Relaxed surfaces of COTi4 (P-3m1)

Miller indices refer to the conventional cell with roughly a = 3.0 Å, c = 9.8 Å. A slab's termination, or an adsorbate's site, needn't be the most stable one. Unless it was free, the lattice is the bulk crystal's, which may come from another functional.

A (0001) slab (2 C, 2 O and 8 Ti atoms), relaxed in RPBE:
12
Lattice="3.0533 0 0 0 5.2884 0 0 0 24.4089" pbc="T T F"
O 0 0.121 7.684
Ti 1.527 4.513 8.473
Ti 0 1.767 8.685
Ti 1.527 0.884 11.002
Ti 0 3.53 10.999
C 1.527 2.648 12.195
C 0 5.284 12.214
Ti 0 1.76 13.406
Ti 1.527 4.402 13.409
Ti 1.527 0.877 15.724
Ti 0 3.42 15.936
O 1.527 2.523 16.725

A (0001) slab with CO added as an adsorbate (5 C, 5 O and 16 Ti atoms), relaxed in RPBE with the first 18 atoms held:
26
Lattice="3.0533 5.2884 0 -3.0533 5.2884 0 0 0 24.4089" pbc="T T F"
O 0 0.121 6.435
O 0 5.409 6.435
Ti -1.527 4.513 7.224
Ti 1.527 4.513 7.224
Ti 0 1.767 7.435
Ti 0 7.056 7.435
Ti 0 3.53 9.75
Ti 0 8.819 9.75
Ti -1.527 6.172 9.752
Ti 1.527 6.172 9.752
C -1.527 2.648 10.945
C 1.527 2.648 10.945
C 0 5.284 10.964
C 0 10.573 10.964
Ti 0 1.76 12.157
Ti -1.527 4.402 12.159
Ti 1.527 4.402 12.159
Ti 0 7.049 12.157
Ti -1.321 6.124 14.559
Ti 0.197 3.347 14.743
Ti 1.823 6.073 14.657
Ti 0.221 8.643 14.878
O -1.382 7.77 15.53
O -1.297 2.468 15.569
C -2.597 5.26 15.686
O 2.399 4.831 16.249

A (0001) slab with CO added as an adsorbate (5 C, 5 O and 16 Ti atoms), relaxed in RPBE with the first 18 atoms held:
26
Lattice="3.0533 5.2884 0 -3.0533 5.2884 0 0 0 24.4089" pbc="T T F"
O 0 0.121 6.435
O 0 5.409 6.435
Ti -1.527 4.513 7.224
Ti 1.527 4.513 7.224
Ti 0 1.767 7.435
Ti 0 7.056 7.435
Ti 0 3.53 9.75
Ti 0 8.819 9.75
Ti -1.527 6.172 9.752
Ti 1.527 6.172 9.752
C -1.527 2.648 10.945
C 1.527 2.648 10.945
C 0 5.284 10.964
C 0 10.573 10.964
Ti 0 1.76 12.157
Ti -1.527 4.402 12.159
Ti 1.527 4.402 12.159
Ti 0 7.049 12.157
Ti 1.414 6.073 14.45
Ti -1.47 6.406 14.463
Ti -0.073 3.376 14.898
Ti 0.214 8.755 14.995
C -1.464 4.779 15.599
O 1.604 7.485 15.605
O -1.451 8.02 15.631
O -0.162 5.282 15.756

A (0001) slab (4 C, 4 O and 16 Ti atoms), relaxed in RPBE with the first 18 atoms held:
24
Lattice="3.0533 5.2884 0 -3.0533 5.2884 0 0 0 24.4089" pbc="T T F"
O 0 0.121 6.435
O 0 5.409 6.435
Ti -1.527 4.513 7.224
Ti 1.527 4.513 7.224
Ti 0 1.767 7.435
Ti 0 7.056 7.435
Ti 0 3.53 9.75
Ti 0 8.819 9.75
Ti -1.527 6.172 9.752
Ti 1.527 6.172 9.752
C -1.527 2.648 10.945
C 1.527 2.648 10.945
C 0 5.284 10.964
C 0 10.573 10.964
Ti 0 1.76 12.157
Ti -1.527 4.402 12.159
Ti 1.527 4.402 12.159
Ti 0 7.049 12.157
Ti -1.529 6.163 14.474
Ti 1.527 6.164 14.474
Ti 0 3.418 14.685
Ti 0 8.704 14.691
O -1.528 7.811 15.476
O 1.526 7.811 15.476
